Relaxed structures: P3112 V6C5(0001) on Pbcn V2C(010)

2 cells of V6C5(0001) on 2 of V2C(010), with [11-20] along [001]; the film is strained by +2.5% and −1.5% in the plane and −0.1% along its normal. The learned potential PET-MAD placed the film on the substrate, for up to three pairs of terminations. DFT then relaxed up to 6 Å on each side of the interface, with the rest of the substrate held and the rest of the film rigid, and the same atoms of each slab alone.

The interface (50 C and 76 V atoms), relaxed in r2SCAN+rVV10:
126
Lattice="0 4.997 0 -9.0074 0 0 0 0 40.96" pbc="T T F"
C -9.006 1.245 6.684
C -4.503 1.245 6.684
V -5.625 2.794 6.812
V -1.122 2.794 6.812
V -7.887 4.696 6.814
V -3.383 4.696 6.814
V -5.729 0.342 8.025
V -1.226 0.342 8.025
V -7.78 2.15 8.024
V -3.277 2.15 8.024
C -9.006 3.744 8.106
C -4.503 3.744 8.106
C -6.756 1.246 9.538
C -2.252 1.246 9.538
V -5.59 2.862 9.58
V -1.086 2.862 9.58
V -7.922 4.627 9.582
V -3.418 4.627 9.582
V -5.603 0.373 10.919
V -1.1 0.373 10.919
V -7.909 2.122 10.916
V -3.405 2.122 10.916
C -6.756 3.745 10.963
C -2.252 3.745 10.963
C -4.504 1.249 12.384
C 0 1.249 12.384
V -5.666 2.877 12.432
V -1.162 2.877 12.432
V -7.845 4.618 12.432
V -3.341 4.618 12.432
V -5.666 0.379 13.772
V -1.162 0.379 13.772
V -7.845 2.12 13.772
V -3.341 2.12 13.772
C -4.504 3.748 13.82
C 0 3.748 13.82
C -6.751 1.232 15.243
C -2.259 1.244 15.219
V -5.595 2.882 15.315
V -1.116 2.885 15.268
V -7.915 4.589 15.333
V -3.429 4.617 15.308
V -3.454 2.122 16.549
V -1.123 0.36 16.595
V -7.87 2.088 16.637
V -5.591 0.386 16.652
C -2.313 3.752 16.716
C -6.73 3.736 16.757
C -8.935 1.155 18.003
V -1.009 2.895 18.005
C -4.522 1.303 18.088
V -5.647 2.958 18.328
V -7.821 4.476 18.301
V -3.399 4.65 18.262
V -3.124 2.328 19.088
V -1.086 0.315 19.297
V -5.696 0.38 19.448
V -7.984 2.054 19.487
C -0.357 3.569 19.743
C -6.771 3.664 20.007
C -4.203 3.727 20.002
C -2.614 0.985 20.281
V -8.245 4.412 21.256
V -0.926 1.973 21.362
V -3.881 2.041 21.498
V -6.797 2.014 21.625
V -5.391 4.406 21.573
V -2.507 4.526 21.579
C -0.899 0.305 22.521
C -6.883 0.337 22.636
C -8.353 2.797 22.56
C -2.388 2.807 22.601
C -3.879 0.307 22.664
C -5.39 2.794 22.708
V -8.547 1.057 23.674
V -0.76 3.563 23.664
V -5.245 1.076 23.783
V -2.382 1.271 23.766
V -3.994 3.577 23.808
V -6.907 3.788 23.782
C -3.861 1.961 25.003
C -0.883 1.972 24.963
C -8.396 4.469 24.965
C -5.398 4.463 25.004
V -6.888 0.164 26.191
V -0.748 0.362 26.193
V -2.385 2.663 26.191
V -5.251 2.86 26.193
V -4.011 0.364 26.28
V -8.515 2.862 26.28
C -5.396 1.139 27.363
C -2.409 1.119 27.354
C -8.381 1.162 27.372
C -6.912 3.618 27.354
C -0.892 3.637 27.363
C -3.877 3.66 27.372
V -6.781 1.913 28.446
V -2.277 4.412 28.446
V -1.03 1.913 28.525
V -3.911 2.12 28.549
V -5.534 4.412 28.525
V -8.414 4.619 28.549
C -6.921 0.305 29.742
C -0.897 0.312 29.742
C -5.401 2.811 29.742
C -2.417 2.803 29.742
V -5.519 1.184 30.896
V -1.016 3.683 30.896
V -8.391 1.022 30.972
V -2.291 1.17 30.983
V -3.887 3.521 30.972
V -6.795 3.669 30.983
C -3.886 1.954 32.127
C -0.889 1.952 32.111
C -8.39 4.453 32.127
C -5.393 4.451 32.111
C -6.899 1.962 32.153
C -2.395 4.46 32.153
V -4.015 0.327 33.131
V -8.519 2.825 33.131
V -0.87 0.16 33.222
V -6.747 0.351 33.235
V -5.374 2.659 33.222
V -2.244 2.85 33.235
C -5.359 1.088 34.326
C -0.855 3.586 34.326

The strained slab of P3112 V6C5(0001) alone (30 C and 36 V atoms), relaxed in r2SCAN+rVV10:
66
Lattice="0 4.997 0 -9.0074 0 0 0 0 28" pbc="T T F"
C -2.399 1.113 7.039
C -6.903 3.612 7.039
V -3.78 1.861 8.103
V -1.024 1.87 8.104
V -8.284 4.359 8.103
V -5.528 4.368 8.104
V -6.9 2.025 8.21
V -2.396 4.523 8.21
C -6.905 0.257 9.238
C -3.886 0.254 9.22
C -0.909 0.257 9.213
C -8.39 2.752 9.22
C -5.413 2.755 9.213
C -2.401 2.755 9.238
V -8.532 1.036 10.38
V -5.276 1.035 10.394
V -2.403 1.208 10.448
V -4.028 3.535 10.38
V -0.772 3.533 10.394
V -6.906 3.707 10.448
C -3.886 1.922 11.625
C -0.902 1.926 11.625
C -8.389 4.421 11.625
C -5.406 4.425 11.625
V -6.904 0.117 12.829
V -0.763 0.315 12.831
V -2.4 2.616 12.829
V -5.267 2.813 12.831
V -4.027 0.317 12.918
V -8.53 2.816 12.918
C -8.396 1.115 14.01
C -5.411 1.092 14.001
C -2.424 1.073 13.993
C -6.928 3.571 13.993
C -3.893 3.613 14.01
C -0.907 3.59 14.001
V -6.796 1.866 15.085
V -2.292 4.365 15.085
V -1.046 1.866 15.163
V -3.926 2.073 15.188
V -5.549 4.365 15.163
V -8.43 4.572 15.188
C -6.936 0.258 16.38
C -0.913 0.265 16.381
C -5.417 2.764 16.381
C -2.433 2.756 16.38
V -5.535 1.137 17.534
V -1.031 3.636 17.534
V -8.406 0.975 17.61
V -2.307 1.123 17.621
V -3.902 3.474 17.61
V -6.81 3.622 17.621
C -0.904 1.905 18.75
C -5.408 4.404 18.75
C -6.914 1.915 18.791
C -3.901 1.908 18.765
C -8.405 4.406 18.765
C -2.41 4.414 18.791
V -4.03 0.28 19.769
V -8.534 2.778 19.769
V -0.885 0.113 19.86
V -6.763 0.304 19.873
V -5.389 2.612 19.86
V -2.259 2.803 19.873
C -5.374 1.041 20.964
C -0.871 3.539 20.964

The interface (50 C and 76 V atoms), relaxed in r2SCAN+rVV10:
126
Lattice="0 4.997 0 -9.0074 0 0 0 0 40.96" pbc="T T F"
C -4.504 3.747 6.609
C 0 3.747 6.609
V -5.454 0.379 6.795
V -0.95 0.379 6.795
V -8.081 2.102 6.806
V -3.578 2.102 6.806
C -6.757 1.245 8.034
C -2.253 1.245 8.034
V -5.616 2.885 8.098
V -1.113 2.885 8.098
V -7.896 4.599 8.096
V -3.392 4.599 8.096
V -5.616 0.372 9.476
V -1.113 0.372 9.476
V -7.896 2.123 9.476
V -3.392 2.123 9.476
C -6.757 3.746 9.534
C -2.253 3.746 9.534
C -9.006 1.248 10.931
C -4.503 1.248 10.931
V -5.649 2.872 10.986
V -1.145 2.872 10.986
V -7.861 4.622 10.989
V -3.357 4.622 10.989
V -5.666 0.379 12.322
V -1.162 0.379 12.322
V -7.845 2.12 12.322
V -3.341 2.12 12.322
C -4.504 3.748 12.37
C 0 3.748 12.37
C -6.756 1.249 13.802
C -2.252 1.249 13.802
V -5.593 2.877 13.85
V -1.09 2.877 13.85
V -7.918 4.618 13.85
V -3.414 4.618 13.85
V -5.596 0.395 15.232
V -1.111 0.354 15.163
V -7.91 2.131 15.166
V -3.427 2.112 15.216
C -6.714 3.738 15.231
C -2.294 3.748 15.236
C -0.011 1.231 16.599
V -1.17 2.806 16.619
V -7.892 4.628 16.58
C -4.501 1.276 16.727
V -5.666 2.915 16.774
V -3.327 4.638 16.756
C -0.031 3.704 17.875
V -1.186 0.431 18.04
V -7.805 2.009 18.012
C -4.455 3.784 18.166
V -5.554 0.462 18.281
V -3.407 2.089 18.277
V -7.745 4.483 19.128
V -1.189 3.005 19.294
V -5.762 2.914 19.445
V -3.258 4.664 19.525
C -1.886 1.234 19.799
C -7.153 1.3 19.897
C -4.55 1.279 19.95
C -8.99 3.853 20.507
V -3.153 2.095 21.257
V -1.511 4.7 21.486
V -6.067 2.096 21.6
V -4.599 4.704 21.648
V -7.601 4.76 21.586
V -0.011 2.271 21.705
C -3.106 0.519 22.628
C -1.552 3.015 22.643
C -6.039 0.498 22.739
C -0.076 0.548 22.708
C -7.559 3.027 22.704
C -4.564 3.028 22.652
V -1.709 1.293 23.758
V -4.549 1.497 23.822
V -6.196 3.786 23.817
V -2.928 3.775 23.756
V -7.441 1.293 23.88
V -0.067 3.991 23.863
C -3.068 2.193 25.035
C -1.564 4.686 25.041
C -6.038 2.178 25.065
C -7.569 4.682 25.066
V -0.064 0.381 26.257
V -6.195 0.581 26.346
V -2.931 0.578 26.259
V -4.568 2.88 26.257
V -7.435 3.077 26.259
V -1.691 3.079 26.346
C -4.592 1.336 27.421
C -7.579 1.355 27.429
C -1.557 1.379 27.438
C -0.088 3.835 27.421
C -6.061 3.877 27.438
C -3.076 3.854 27.429
V -8.964 2.13 28.512
V -4.461 4.629 28.512
V -3.214 2.13 28.591
V -6.094 2.337 28.615
V -7.718 4.629 28.591
V -1.591 4.835 28.615
C -3.081 0.529 29.808
C -0.097 0.522 29.808
C -7.585 3.028 29.808
C -4.601 3.02 29.808
V -1.567 1.239 31.038
V -7.703 1.401 30.962
V -4.475 1.387 31.049
V -6.071 3.738 31.038
V -8.979 3.886 31.049
V -3.199 3.9 30.962
C -6.07 2.171 32.193
C -3.073 2.169 32.177
C -0.075 2.179 32.219
C -7.576 4.668 32.177
C -4.579 4.678 32.219
C -1.566 4.67 32.193
V -6.199 0.543 33.197
V -1.695 3.042 33.197
V -3.054 0.377 33.288
V -8.931 0.568 33.301
V -7.557 2.876 33.288
V -4.427 3.067 33.301
C -7.543 1.305 34.392
C -3.039 3.803 34.392
